Relaxed crystal structures

Yb3AsN (Pnma), relaxed in r2SCAN:
{"group": "Pnma", "cell": {"a": 6.794, "b": 9.371, "c": 6.439}, "sites": [["Yb", "4c", 0.4802, 0.25, 0.0742], ["Yb", "8d", 0.2995, 0.0372, 0.6976], ["As", "4c", 0.0607, 0.25, 0.9773], ["N", "4b", 0, 0, 0.5]]}

Mg3AsN (Imma), relaxed in r2SCANh:
{"group": "Imma", "cell": {"a": 5.933, "b": 8.388, "c": 5.949}, "sites": [["Mg", "4e", 0, 0.25, 0.0316], ["Mg", "8g", 0.25, 0.5162, 0.25], ["As", "4e", 0, 0.25, 0.5003], ["N", "4a", 0, 0, 0]]}

Be3AsN (R3c), relaxed in r2SCAN:
{"group": "R3c", "cell": {"a": 5.119, "c": 12.608}, "sites": [["Be", "18b", 0.1152, 0.3474, 0.081], ["As", "6a", 0, 0, 0.2641], ["N", "6a", 0, 0, 0.0136]]}

AlSi3N (Cc), relaxed in r2SCAN:
{"group": "Ia", "cell": {"a": 7.769, "b": 5.138, "c": 8.02, "beta": 88.96}, "sites": [["Si", "4a", 0.085, 0.0628, 0.83], ["Si", "4a", 0.1808, 0.6603, 0.0928], ["Si", "4a", 0.8074, 0.6785, 0.9201], ["Al", "4a", 0.914, 0.076, 0.1863], ["N", "4a", 0.0002, 0.8503, 0.0026]]}

Mg3AsN (Ibca), relaxed in r2SCAN:
{"group": "Ibca", "cell": {"a": 11.027, "b": 11.052, "c": 11.591}, "sites": [["Mg", "16f", 0.3825, 0.1387, 0.3589], ["Mg", "16f", 0.1704, 0.361, 0.3714], ["Mg", "16f", 0.4015, 0.4002, 0.1613], ["N", "8b", 0.25, 0.25, 0.25], ["N", "8c", 0.9613, 0, 0.25], ["As", "8d", 0.25, 0.9798, 0], ["As", "8e", 0, 0.25, 0.9808]]}
